Relaxed point defects in W4S8As3 (P-3)

Each is one defect in a periodic cell, named by the atoms that it adds and removes. Nearby atoms may have rearranged, and its site needn't be the most stable one. Unless it was free, the lattice is the bulk crystal's, which may come from another functional.

W in place of one S atom (As18S47W25, charge +2), loosely relaxed in r2SCAN+rVV10:
90
Lattice="9.4753 5.4706 0 0 10.9411 0 0 0 17.6989" pbc="T T T"
S 0.043 3.723 1.6
S 3.245 3.69 1.612
S 1.587 6.537 1.615
S 7.891 6.467 1.644
S 1.611 0.999 1.681
S 6.352 3.734 1.674
S 4.748 6.487 1.671
S 0.046 9.228 1.683
S 3.176 9.207 1.716
S 6.395 9.221 1.71
S 4.779 11.905 1.681
S 7.932 11.91 1.691
W 1.638 4.646 3.096
W 0.016 1.941 3.205
W 3.198 1.895 3.228
W 7.931 4.65 3.237
W 4.758 4.664 3.225
W 0.005 7.385 3.239
W 6.344 7.39 3.242
W 6.342 12.842 3.245
W 3.164 7.361 3.255
W 1.592 10.143 3.275
W 4.785 10.102 3.269
W 8.046 10.078 3.283
S 3.17 3.701 4.824
S 6.337 3.741 4.8
S 1.522 6.363 4.786
S 4.759 6.479 4.803
S 7.922 6.488 4.781
S 0.024 9.208 4.814
S 3.177 9.194 4.826
S 6.425 9.197 4.826
S 4.773 11.918 4.801
S 7.932 11.924 4.811
S 1.581 1.157 4.909
W 0.72 3.56 5.17
As 8.35 10.645 7.936
As 1.802 3.488 7.969
As 5.097 5.341 8.067
As 1.973 7.194 8.115
As 5.095 8.964 8.134
As 1.943 10.754 8.141
As 5.108 12.602 8.07
As 8.283 14.441 8.09
As 8.252 7.121 8.153
As 3.964 3.508 9.295
As 7.279 12.527 9.291
As 0.905 1.687 9.445
As 0.888 5.324 9.377
As 7.237 8.982 9.442
As 7.177 5.285 9.468
As 4.072 7.134 9.494
As 0.874 8.957 9.515
As 4.061 10.814 9.481
S 0.023 1.826 12.932
S 1.611 4.557 12.928
S 4.77 4.563 12.917
S 0.03 7.296 12.922
S 3.178 7.298 12.932
S 6.348 7.295 12.92
S 1.615 10.038 12.928
S 4.773 10.023 12.928
S 7.93 10.035 12.927
S 3.187 12.766 12.919
S 6.345 12.767 12.919
S 7.934 15.496 12.929
W 0.031 3.649 14.494
W 3.194 3.647 14.487
W 1.608 6.383 14.494
W 4.767 6.385 14.486
W 7.924 6.38 14.492
W 0.037 9.119 14.492
W 3.191 9.12 14.495
W 6.352 9.117 14.491
W 1.61 11.858 14.492
W 4.769 11.852 14.486
W 7.926 11.858 14.489
W 6.349 14.588 14.486
S 0.028 1.825 16.06
S 1.613 4.558 16.058
S 4.77 4.562 16.052
S 0.028 7.296 16.058
S 3.189 7.295 16.059
S 6.344 7.294 16.057
S 1.612 10.035 16.061
S 4.772 10.031 16.058
S 7.927 10.035 16.058
S 3.192 12.766 16.055
S 6.344 12.767 16.055
S 7.927 15.498 16.057

W in place of one S atom (As18S47W25, charge +4), loosely relaxed in r2SCAN+rVV10:
90
Lattice="9.4753 5.4706 0 0 10.9411 0 0 0 17.6989" pbc="T T T"
W 4.746 11.814 1.337
S 3.177 3.632 1.51
S 6.252 3.63 1.514
S 1.557 6.386 1.503
S 4.713 6.405 1.508
S 7.872 6.383 1.503
S 9.474 9.108 1.503
S 3.134 9.168 1.514
S 6.303 9.169 1.517
S 1.593 11.832 1.507
S 7.835 11.824 1.512
S 9.439 14.584 1.506
W 1.57 4.554 3.072
W 4.714 4.595 3.092
W 7.859 4.554 3.072
W 3.131 7.312 3.075
W 6.295 7.311 3.074
W 9.463 7.288 3.072
W 1.531 10.021 3.092
W 7.911 10.013 3.096
W 4.711 10.062 3.136
W 3.179 12.742 3.108
W 6.254 12.749 3.122
W 9.44 12.76 3.071
S 0.015 3.628 4.648
S 1.554 6.383 4.633
S 4.714 6.424 4.645
S 7.873 6.38 4.632
S 9.421 14.572 4.642
S 3.157 3.677 4.658
S 6.277 3.682 4.667
S 3.092 9.115 4.674
S 6.34 9.117 4.668
S 1.541 11.829 4.658
S 7.891 11.825 4.66
S 4.711 11.852 4.758
As 2.086 3.669 8.31
As 5.257 5.475 8.314
As 2.107 7.314 8.31
As 8.426 7.311 8.308
As 5.248 9.142 8.314
As 2.099 10.942 8.317
As 8.415 10.941 8.315
As 5.266 12.784 8.324
As 8.407 14.61 8.311
As 1.058 1.838 9.636
As 4.191 3.66 9.638
As 1.046 5.503 9.64
As 7.364 5.502 9.637
As 4.217 7.313 9.636
As 1.036 9.126 9.638
As 7.355 9.123 9.637
As 4.203 10.972 9.645
As 7.38 12.78 9.638
S 0.016 1.811 12.961
S 1.611 4.541 12.96
S 4.766 4.561 12.96
S 0.024 7.285 12.951
S 3.171 7.286 12.96
S 6.342 7.289 12.952
S 1.607 10.029 12.96
S 4.766 10.009 12.959
S 7.927 10.028 12.959
S 3.179 12.76 12.952
S 6.337 12.757 12.96
S 7.923 15.484 12.959
W 0.03 3.634 14.518
W 3.195 3.64 14.521
W 1.602 6.368 14.517
W 4.761 6.382 14.517
W 7.918 6.368 14.518
W 0.029 9.106 14.517
W 3.181 9.109 14.52
W 6.354 9.11 14.519
W 1.603 11.845 14.52
W 4.761 11.839 14.501
W 7.922 11.844 14.519
W 6.34 14.582 14.519
S 0.019 1.813 16.085
S 1.607 4.547 16.085
S 4.765 4.561 16.085
S 0.024 7.285 16.083
S 3.177 7.286 16.084
S 6.341 7.287 16.084
S 1.6 10.021 16.085
S 4.765 10.033 16.088
S 7.93 10.021 16.085
S 3.197 12.748 16.089
S 6.326 12.748 16.086
S 7.922 15.488 16.084

W in place of one S atom (As18S47W25, charge -2), loosely relaxed in r2SCAN+rVV10:
90
Lattice="9.4753 5.4706 0 0 10.9411 0 0 0 17.6989" pbc="T T T"
S 1.607 1.035 1.608
S 0.001 3.778 1.621
S 3.164 3.782 1.628
S 4.699 6.513 1.617
S 7.86 6.514 1.594
S 6.33 9.276 1.645
S 4.749 11.981 1.641
S 6.351 3.767 1.654
S 1.555 6.488 1.665
S 0.005 9.235 1.657
S 3.131 9.25 1.656
S 7.914 11.936 1.693
W 9.47 7.459 3.132
W 3.161 1.984 3.194
W 1.564 4.623 3.211
W 4.747 4.697 3.188
W 7.939 4.71 3.209
W 0.003 7.41 3.243
W 3.133 7.414 3.21
W 6.266 7.46 3.166
W 1.543 10.186 3.217
W 4.729 10.156 3.205
W 6.324 12.877 3.218
W 7.932 10.055 3.266
S 7.862 6.641 4.744
S 1.531 1.208 4.824
S 3.165 3.787 4.756
S 6.337 3.787 4.765
S 1.557 6.435 4.775
S 4.722 6.514 4.758
S 6.335 9.225 4.793
S 0.011 9.265 4.803
S 3.134 9.253 4.772
S 7.911 11.927 4.788
S 4.729 11.974 4.756
W 9.404 8.366 5.624
As 1.861 3.347 7.482
As 8.474 10.231 7.602
As 8.491 6.95 7.699
As 5.148 8.775 8.029
As 1.993 10.596 8.023
As 5.072 12.547 8.049
As 8.219 14.252 7.97
As 5 5.11 8.131
As 1.985 7.069 8.072
As 7.385 12.118 8.893
As 1.036 1.657 9.135
As 0.933 5.071 9.108
As 7.378 8.66 9.176
As 0.825 8.846 9.409
As 4.103 10.642 9.368
As 4.087 7.012 9.465
As 6.892 4.64 9.61
As 4.777 3.324 9.824
S 0.049 1.907 13.004
S 3.207 1.907 13.005
S 1.633 4.644 13.004
S 7.955 4.643 13.014
S 4.79 4.656 13.016
S 0.051 7.377 13.007
S 3.204 7.382 13.019
S 6.367 7.378 13.006
S 1.633 10.117 13.006
S 4.792 10.111 13.012
S 7.947 10.115 13.002
S 6.37 12.849 13.002
W 1.63 0.998 14.575
W 0.052 3.731 14.571
W 3.211 3.732 14.573
W 6.371 3.732 14.574
W 1.628 6.465 14.579
W 4.789 6.472 14.583
W 7.948 6.468 14.578
W 0.056 9.201 14.576
W 3.21 9.205 14.58
W 6.371 9.201 14.575
W 4.79 11.938 14.573
W 7.948 11.937 14.574
S 0.051 1.911 16.143
S 3.211 1.909 16.141
S 1.63 4.64 16.142
S 4.79 4.644 16.145
S 7.949 4.643 16.144
S 0.048 7.378 16.145
S 3.205 7.382 16.149
S 6.369 7.382 16.147
S 1.63 10.118 16.145
S 4.791 10.117 16.145
S 7.95 10.115 16.141
S 6.368 12.849 16.142

W in place of one S atom (As18S47W25, charge -4), relaxed in r2SCAN+rVV10:
90
Lattice="9.4753 5.4706 0 0 10.9411 0 0 0 17.6989" pbc="T T T"
W 0.012 3.638 0.274
S 3.17 3.62 1.403
S 1.554 6.414 1.4
S 4.701 6.372 1.435
S 7.858 6.384 1.402
S 3.156 9.122 1.449
S 6.301 9.094 1.403
S 4.76 11.837 1.44
S 1.609 11.858 1.403
S 7.906 11.884 1.405
S 9.47 14.626 1.436
S 6.313 3.647 1.45
W 1.534 4.542 2.858
W 9.468 7.343 2.859
W 7.936 10.009 2.858
W 4.728 4.561 3.009
W 7.889 4.567 3.01
W 3.143 7.298 3.01
W 6.294 7.289 2.977
W 1.576 10.04 3.011
W 4.738 10.025 3.013
W 3.167 12.76 2.982
W 6.314 12.765 3.013
W 9.467 12.788 2.978
S 9.473 9.12 4.414
S 1.539 0.96 4.515
S 3.107 3.661 4.515
S 1.549 6.334 4.512
S 7.919 6.426 4.514
S 6.373 9.128 4.51
S 7.91 11.809 4.512
S 6.311 3.652 4.58
S 4.73 6.391 4.571
S 0 9.121 4.572
S 3.153 9.122 4.581
S 4.73 11.85 4.575
As 2.128 7.302 8.146
As 5.242 9.108 8.149
As 2.08 3.638 8.177
As 5.275 5.446 8.16
As 8.443 7.307 8.199
As 2.095 10.923 8.172
As 8.429 10.905 8.173
As 5.278 12.776 8.161
As 8.401 14.609 8.168
As 4.193 3.639 9.528
As 1.05 5.485 9.534
As 7.359 5.501 9.544
As 4.226 7.291 9.512
As 1.044 9.1 9.521
As 7.346 9.117 9.549
As 4.21 10.96 9.519
As 7.389 12.764 9.525
As 1.074 1.834 9.568
S 4.711 4.549 13.124
S 7.907 4.585 13.125
S 0.003 7.299 13.118
S 3.128 7.269 13.129
S 6.314 7.29 13.117
S 4.777 10.01 13.121
S 1.58 10.067 13.122
S 6.341 12.741 13.119
S 3.171 12.759 13.124
S 0.001 1.897 13.222
S 1.519 4.514 13.222
S 7.968 9.993 13.222
W 1.615 0.951 14.71
W 3.145 3.597 14.711
W 1.527 6.379 14.707
W 4.732 6.373 14.686
W 7.872 6.422 14.704
W 0.01 9.129 14.684
W 3.164 9.121 14.663
W 6.345 9.071 14.706
W 4.759 11.84 14.685
W 7.946 11.859 14.705
W 6.32 14.582 14.662
W 0 3.645 14.894
S 4.748 4.548 16.239
S 7.891 4.561 16.233
S 3.151 7.298 16.233
S 1.596 10.03 16.24
S 4.742 10.014 16.239
S 6.328 12.771 16.24
S 0.001 7.321 16.282
S 6.299 7.279 16.281
S 3.193 12.745 16.286
S 0.013 1.782 16.509
S 1.614 4.568 16.504
S 7.87 10.048 16.54

W in place of one S atom (As18S47W25, charge -1, atomic moments summing to 0.9 μB), relaxed in r2SCAN+rVV10:
90
Lattice="9.4753 5.4706 0 0 10.9411 0 0 0 17.6989" pbc="T T T"
S 1.615 1.033 1.623
S 0.005 3.779 1.636
S 3.158 3.784 1.65
S 4.711 6.522 1.639
S 7.866 6.504 1.601
S 6.347 3.761 1.651
S 1.566 6.473 1.684
S 0.018 9.233 1.667
S 3.141 9.245 1.675
S 6.342 9.274 1.658
S 7.917 11.946 1.692
S 4.752 11.974 1.654
W 9.469 7.449 3.138
W 3.169 1.975 3.21
W 1.553 4.618 3.246
W 4.758 4.696 3.197
W 7.921 4.692 3.211
W 0.007 7.405 3.248
W 3.141 7.411 3.23
W 6.295 7.452 3.182
W 1.561 10.184 3.238
W 4.742 10.152 3.223
W 6.326 12.878 3.226
W 7.945 10.084 3.273
S 7.877 6.591 4.743
S 1.534 1.179 4.808
S 3.182 3.787 4.762
S 6.334 3.779 4.777
S 1.556 6.438 4.794
S 4.739 6.514 4.771
S 3.147 9.248 4.792
S 6.357 9.228 4.807
S 0.01 9.255 4.8
S 7.912 11.941 4.798
S 4.736 11.971 4.77
W 9.312 8.465 5.61
As 1.856 3.304 7.435
As 8.42 10.284 7.624
As 8.487 6.982 7.709
As 1.995 7.046 8.037
As 5.126 8.756 8.017
As 1.986 10.569 8.012
As 5.09 12.532 8.049
As 8.22 14.243 7.96
As 4.994 5.09 8.105
As 7.38 12.147 8.944
As 0.949 5.022 9.047
As 1.041 1.644 9.126
As 7.357 8.676 9.167
As 0.826 8.807 9.395
As 4.096 10.627 9.358
As 4.078 6.983 9.451
As 6.883 4.632 9.592
As 4.772 3.312 9.82
S 0.048 1.914 13
S 3.207 1.914 12.999
S 7.953 4.65 13.008
S 1.632 4.651 12.999
S 4.789 4.663 13.009
S 0.05 7.383 13.001
S 3.204 7.389 13.012
S 6.365 7.385 13.001
S 1.631 10.123 13
S 4.791 10.118 13.006
S 7.946 10.122 12.997
S 6.369 12.855 12.997
W 1.629 1.005 14.57
W 0.051 3.738 14.566
W 3.211 3.739 14.568
W 6.369 3.739 14.569
W 1.627 6.473 14.573
W 4.787 6.479 14.577
W 7.947 6.474 14.572
W 0.054 9.207 14.571
W 3.209 9.212 14.574
W 6.37 9.209 14.571
W 4.789 11.944 14.568
W 7.946 11.944 14.569
S 0.05 1.918 16.138
S 3.209 1.916 16.136
S 1.629 4.647 16.137
S 7.947 4.649 16.139
S 4.788 4.65 16.14
S 0.048 7.385 16.14
S 3.204 7.388 16.144
S 6.368 7.388 16.141
S 1.629 10.124 16.14
S 4.79 10.123 16.14
S 7.949 10.122 16.137
S 6.366 12.857 16.137

W in place of one S atom (As18S47W25, charge -3, atomic moments summing to 0.9 μB), loosely relaxed in r2SCAN+rVV10:
90
Lattice="9.4753 5.4706 0 0 10.9411 0 0 0 17.6989" pbc="T T T"
W 0.045 3.637 0.312
S 1.59 0.929 1.408
S 3.154 3.625 1.406
S 6.305 3.649 1.45
S 1.544 6.408 1.403
S 4.696 6.376 1.437
S 7.851 6.387 1.404
S 3.148 9.124 1.449
S 6.298 9.095 1.405
S 4.748 11.841 1.443
S 7.901 11.879 1.406
S 9.462 14.623 1.438
W 1.528 4.546 2.875
W 9.45 7.345 2.871
W 7.934 10.005 2.861
W 3.156 1.823 2.983
W 4.719 4.564 3.006
W 7.882 4.568 3.01
W 3.134 7.297 3.009
W 6.29 7.29 2.979
W 1.566 10.044 3.006
W 4.733 10.027 3.009
W 6.307 12.765 3.01
W 9.463 12.785 2.98
S 9.465 9.122 4.429
S 1.531 0.96 4.516
S 3.105 3.659 4.519
S 1.544 6.342 4.521
S 7.906 6.421 4.519
S 6.365 9.129 4.511
S 7.902 11.809 4.511
S 6.303 3.652 4.577
S 4.722 6.392 4.569
S 3.145 9.124 4.577
S 4.723 11.851 4.57
S 9.469 14.594 4.57
As 2.074 3.649 8.175
As 5.268 5.443 8.163
As 2.128 7.305 8.153
As 8.438 7.319 8.185
As 5.245 9.117 8.15
As 2.099 10.912 8.151
As 8.435 10.911 8.177
As 5.284 12.776 8.152
As 8.397 14.598 8.161
As 1.074 1.809 9.541
As 4.195 3.633 9.523
As 1.061 5.495 9.541
As 7.369 5.497 9.532
As 4.231 7.29 9.517
As 1.037 9.105 9.515
As 7.344 9.123 9.546
As 4.21 10.962 9.506
As 7.387 12.758 9.524
S 4.716 4.547 13.126
S 7.911 4.578 13.125
S 0.005 7.294 13.12
S 3.137 7.275 13.125
S 6.321 7.291 13.115
S 4.782 10.01 13.125
S 1.584 10.07 13.127
S 6.347 12.738 13.125
S 3.168 12.761 13.139
S 0.004 1.89 13.22
S 1.532 4.518 13.218
S 7.972 9.993 13.222
W 1.603 0.942 14.727
W 3.155 3.615 14.725
W 1.545 6.384 14.708
W 4.74 6.374 14.683
W 7.875 6.411 14.704
W 0.016 9.125 14.684
W 3.169 9.121 14.667
W 6.35 9.072 14.708
W 4.765 11.837 14.69
W 7.948 11.853 14.713
W 6.324 14.579 14.668
W 0.013 3.645 14.883
S 4.761 4.554 16.246
S 3.164 7.301 16.235
S 1.599 10.021 16.248
S 4.748 10.012 16.243
S 6.334 12.768 16.246
S 7.898 15.493 16.235
S 0.009 7.32 16.28
S 6.302 7.276 16.279
S 3.199 12.744 16.284
S 1.637 4.591 16.46
S 9.474 7.246 16.474
S 7.899 10.03 16.519

As in place of one W atom (As19S48W23, charge -1, atomic moments summing to 1.5 μB), loosely relaxed in r2SCAN+rVV10:
90
Lattice="9.4753 5.4706 0 0 10.9411 0 0 0 17.6989" pbc="T T T"
S 1.482 0.868 1.573
S 0.031 3.624 1.599
S 3.145 3.757 1.564
S 7.851 6.348 1.56
S 1.574 6.432 1.559
S 4.723 6.413 1.566
S 3.156 9.148 1.588
S 6.36 9.087 1.563
S 4.823 11.783 1.559
S 7.923 11.833 1.565
S 6.29 14.571 1.581
S 9.439 14.58 1.561
W 7.868 4.542 3.142
W 4.759 4.613 3.143
W 1.579 4.652 3.143
W 9.386 7.242 3.145
W 3.145 7.322 3.142
W 6.306 7.288 3.141
W 1.527 9.984 3.142
W 4.802 9.978 3.144
W 7.918 10.015 3.142
W 6.365 12.743 3.143
As 3.242 12.765 3.129
W 9.464 12.77 3.138
S 1.483 0.875 4.709
S 0.03 3.625 4.691
S 3.15 3.753 4.719
S 7.847 6.342 4.723
S 1.57 6.429 4.719
S 4.719 6.418 4.715
S 3.154 9.147 4.701
S 6.366 9.087 4.719
S 4.815 11.781 4.723
S 7.922 11.838 4.714
S 6.291 14.57 4.708
S 9.445 14.578 4.717
As 2.099 3.643 8.113
As 5.266 5.467 8.123
As 2.108 7.293 8.134
As 8.414 7.292 8.129
As 5.264 9.111 8.13
As 2.102 10.931 8.114
As 8.421 10.931 8.137
As 5.268 12.757 8.118
As 8.416 14.587 8.135
As 1.054 1.82 9.472
As 4.209 3.646 9.469
As 1.057 5.469 9.484
As 7.364 5.475 9.49
As 4.218 7.292 9.488
As 1.052 9.118 9.486
As 7.369 9.113 9.493
As 4.207 10.944 9.476
As 7.369 12.765 9.488
S 1.586 4.551 13.011
S 4.743 4.563 13.01
S 0.002 7.293 13.005
S 3.154 7.293 13.01
S 6.319 7.293 13.005
S 9.472 7.293 13.01
S 1.586 10.036 13.011
S 4.744 10.023 13.01
S 7.902 10.035 13.011
S 3.161 12.764 13.006
S 6.312 12.763 13.011
S 7.903 15.493 13.011
W 1.581 0.914 14.577
W 0.003 3.645 14.576
W 3.165 3.645 14.577
W 1.58 6.378 14.575
W 4.74 6.384 14.575
W 7.898 6.378 14.575
W 0.007 9.116 14.575
W 3.162 9.116 14.576
W 6.323 9.116 14.575
W 4.739 11.849 14.577
W 7.898 11.855 14.576
W 6.32 14.587 14.576
S 0 1.822 16.145
S 1.583 4.555 16.144
S 4.741 4.56 16.144
S 0.003 7.293 16.142
S 3.158 7.293 16.143
S 6.319 7.293 16.141
S 1.584 10.031 16.144
S 4.742 10.026 16.144
S 7.9 10.031 16.144
S 3.161 12.764 16.145
S 6.316 12.763 16.144
S 7.9 15.496 16.143

As in place of one S atom (As19S47W24, charge -1), relaxed in r2SCAN+rVV10:
90
Lattice="9.4753 5.4706 0 0 10.9411 0 0 0 17.6989" pbc="T T T"
S 1.568 0.918 1.594
S 3.148 3.64 1.592
S 6.301 3.645 1.584
S 1.556 6.381 1.593
S 4.719 6.385 1.587
S 7.873 6.383 1.591
S 3.144 9.119 1.586
S 6.307 9.113 1.594
S 9.461 9.117 1.627
S 4.722 11.848 1.588
S 7.884 11.858 1.594
S 9.464 14.589 1.587
W 7.879 4.554 3.15
W 3.148 1.821 3.158
W 1.572 4.556 3.171
W 4.727 4.561 3.151
W 3.138 7.298 3.152
W 6.295 7.291 3.157
W 9.454 7.288 3.171
W 1.568 10.032 3.152
W 4.722 10.024 3.153
W 7.88 10.036 3.172
W 6.297 12.767 3.152
W 9.459 12.771 3.157
S 1.564 0.915 4.722
S 3.161 3.645 4.723
S 6.302 3.646 4.724
S 1.562 6.38 4.722
S 4.712 6.387 4.716
S 7.871 6.368 4.72
S 3.143 9.118 4.724
S 6.308 9.115 4.722
S 4.724 11.842 4.719
S 7.876 11.867 4.721
S 9.469 14.595 4.716
As 9.463 9.115 4.945
As 2.133 3.639 8.118
As 2.117 7.304 8.145
As 8.422 7.266 8.1
As 5.243 9.125 8.146
As 2.129 10.923 8.15
As 8.411 10.954 8.102
As 5.268 5.465 8.165
As 5.275 12.778 8.178
As 8.423 14.58 8.161
As 7.389 9.109 9.445
As 1.052 1.832 9.459
As 4.211 3.66 9.528
As 1.045 5.466 9.454
As 7.374 5.469 9.512
As 4.218 7.3 9.514
As 1.059 9.117 9.512
As 4.221 10.954 9.524
As 7.394 12.759 9.521
S 3.159 1.824 13.001
S 1.584 4.553 13.006
S 4.743 4.567 13.008
S 0.002 7.294 13.001
S 3.152 7.294 13.009
S 6.318 7.295 13.002
S 9.47 7.293 13.006
S 1.584 10.036 13.008
S 4.742 10.022 13.009
S 7.9 10.035 13.005
S 6.31 12.765 13.006
S 7.901 15.493 13.008
W 1.58 0.915 14.573
W 0.002 3.647 14.572
W 3.164 3.646 14.571
W 1.579 6.379 14.573
W 4.739 6.386 14.573
W 7.896 6.38 14.572
W 0.006 9.116 14.572
W 3.16 9.117 14.575
W 6.323 9.117 14.573
W 4.737 11.85 14.572
W 7.897 11.856 14.571
W 6.319 14.588 14.573
S 3.159 1.824 16.14
S 1.582 4.556 16.14
S 4.74 4.562 16.14
S 0 7.294 16.139
S 3.156 7.293 16.142
S 6.319 7.294 16.14
S 9.473 7.295 16.14
S 1.581 10.033 16.141
S 4.741 10.027 16.141
S 7.9 10.032 16.14
S 6.315 12.764 16.14
S 7.899 15.498 16.14

S in place of one W atom (As18S49W23, charge -2), relaxed in r2SCAN+rVV10:
90
Lattice="9.4753 5.4706 0 0 10.9411 0 0 0 17.6989" pbc="T T T"
S 1.506 0.925 1.587
S 0.012 3.658 1.599
S 3.151 3.702 1.581
S 6.282 3.657 1.597
S 1.575 6.395 1.583
S 4.714 6.399 1.584
S 7.857 6.366 1.561
S 3.149 9.142 1.584
S 6.333 9.099 1.575
S 4.811 11.84 1.56
S 7.91 11.844 1.567
S 9.445 14.587 1.579
W 6.302 7.288 3.149
S 3.205 12.057 3.131
W 9.466 12.765 3.145
W 1.58 4.581 3.154
W 4.717 4.583 3.156
W 7.869 4.559 3.151
W 3.138 7.315 3.15
W 9.384 7.296 3.154
W 1.519 10.023 3.152
W 4.791 10.007 3.153
W 7.901 10.028 3.15
W 6.374 12.775 3.152
S 1.502 0.925 4.719
S 0.01 3.659 4.711
S 3.157 3.709 4.738
S 6.287 3.654 4.714
S 1.569 6.395 4.711
S 4.71 6.411 4.715
S 7.852 6.358 4.74
S 3.149 9.143 4.723
S 6.341 9.1 4.722
S 7.91 11.851 4.727
S 9.451 14.584 4.714
S 4.816 11.827 4.752
As 2.099 3.626 8.008
As 5.276 5.466 8.052
As 2.105 7.306 8.068
As 8.418 7.296 8.113
As 5.265 9.118 8.094
As 2.103 10.939 8.096
As 8.419 10.935 8.08
As 5.274 12.753 8.067
As 8.423 14.595 8.109
As 1.061 1.834 9.449
As 4.192 3.653 9.387
As 1.076 5.459 9.4
As 4.215 7.282 9.425
As 4.214 10.949 9.446
As 7.373 12.764 9.445
As 7.353 5.478 9.461
As 1.063 9.116 9.46
As 7.367 9.13 9.46
S 0.002 1.822 13.021
S 1.59 4.55 13.021
S 4.747 4.561 13.02
S 0.009 7.291 13.017
S 3.159 7.29 13.023
S 6.324 7.291 13.017
S 1.591 10.033 13.021
S 4.749 10.023 13.021
S 7.907 10.034 13.023
S 3.166 12.764 13.017
S 6.318 12.763 13.023
S 7.906 15.493 13.021
W 0.008 3.645 14.589
W 3.169 3.645 14.59
W 1.584 6.375 14.589
W 4.745 6.38 14.588
W 7.904 6.377 14.588
W 0.011 9.116 14.587
W 3.168 9.115 14.587
W 6.327 9.115 14.587
W 4.743 11.849 14.587
W 1.587 11.854 14.587
W 7.903 11.855 14.589
W 6.324 14.588 14.588
S 0.005 1.821 16.159
S 1.589 4.553 16.162
S 4.744 4.558 16.161
S 0.008 7.293 16.156
S 3.163 7.292 16.157
S 6.324 7.291 16.156
S 1.589 10.03 16.156
S 4.746 10.026 16.157
S 7.903 10.031 16.16
S 3.166 12.764 16.158
S 6.321 12.764 16.158
S 7.905 15.497 16.158

S in place of one W atom (As18S49W23, charge -1, atomic moments summing to 0.8 μB), relaxed in r2SCAN+rVV10:
90
Lattice="9.4753 5.4706 0 0 10.9411 0 0 0 17.6989" pbc="T T T"
S 1.492 0.911 1.577
S 0.019 3.653 1.597
S 3.153 3.706 1.6
S 6.279 3.653 1.594
S 1.575 6.406 1.579
S 4.718 6.412 1.58
S 7.853 6.364 1.564
S 3.151 9.14 1.578
S 6.338 9.104 1.57
S 4.814 11.839 1.569
S 7.917 11.843 1.571
S 9.443 14.586 1.576
W 7.865 4.553 3.148
W 3.141 7.318 3.148
W 6.302 7.3 3.147
W 1.519 10.016 3.148
W 4.792 10.002 3.149
W 7.907 10.026 3.148
S 3.184 12.04 3.128
W 6.37 12.771 3.149
W 9.469 12.769 3.144
W 1.593 4.594 3.151
W 4.707 4.594 3.153
W 9.389 7.29 3.15
S 1.492 0.917 4.715
S 0.016 3.653 4.707
S 3.159 3.71 4.708
S 6.282 3.651 4.71
S 1.57 6.406 4.712
S 4.715 6.421 4.715
S 7.849 6.358 4.731
S 3.15 9.142 4.722
S 6.345 9.105 4.723
S 4.811 11.833 4.729
S 7.917 11.849 4.719
S 9.449 14.584 4.714
As 2.095 3.635 8.044
As 5.274 5.472 8.071
As 2.103 7.301 8.089
As 8.415 7.294 8.115
As 5.268 9.115 8.109
As 2.101 10.934 8.104
As 8.418 10.938 8.102
As 5.28 12.749 8.085
As 8.426 14.59 8.116
As 4.203 3.65 9.402
As 1.067 5.462 9.43
As 4.213 7.287 9.443
As 1.058 1.831 9.451
As 7.359 5.474 9.464
As 1.062 9.114 9.468
As 7.373 9.124 9.47
As 4.212 10.947 9.454
As 7.374 12.769 9.461
S 0.002 1.822 13.019
S 1.59 4.551 13.019
S 4.747 4.562 13.018
S 0.008 7.292 13.015
S 3.159 7.291 13.019
S 6.324 7.292 13.014
S 1.59 10.033 13.019
S 4.749 10.022 13.019
S 7.908 10.034 13.02
S 3.166 12.764 13.014
S 6.318 12.763 13.02
S 7.906 15.492 13.019
W 0.009 3.645 14.585
W 3.17 3.645 14.586
W 1.586 6.376 14.585
W 4.745 6.381 14.584
W 7.903 6.377 14.584
W 0.011 9.115 14.584
W 3.167 9.115 14.585
W 6.328 9.115 14.584
W 4.743 11.849 14.584
W 1.587 11.854 14.584
W 7.903 11.854 14.585
W 6.323 14.587 14.586
S 0.005 1.821 16.153
S 1.589 4.554 16.155
S 4.744 4.559 16.155
S 0.008 7.292 16.152
S 3.163 7.291 16.152
S 6.324 7.291 16.151
S 1.588 10.03 16.152
S 4.747 10.026 16.151
S 7.905 10.029 16.153
S 3.165 12.764 16.153
S 6.321 12.763 16.153
S 7.904 15.496 16.152
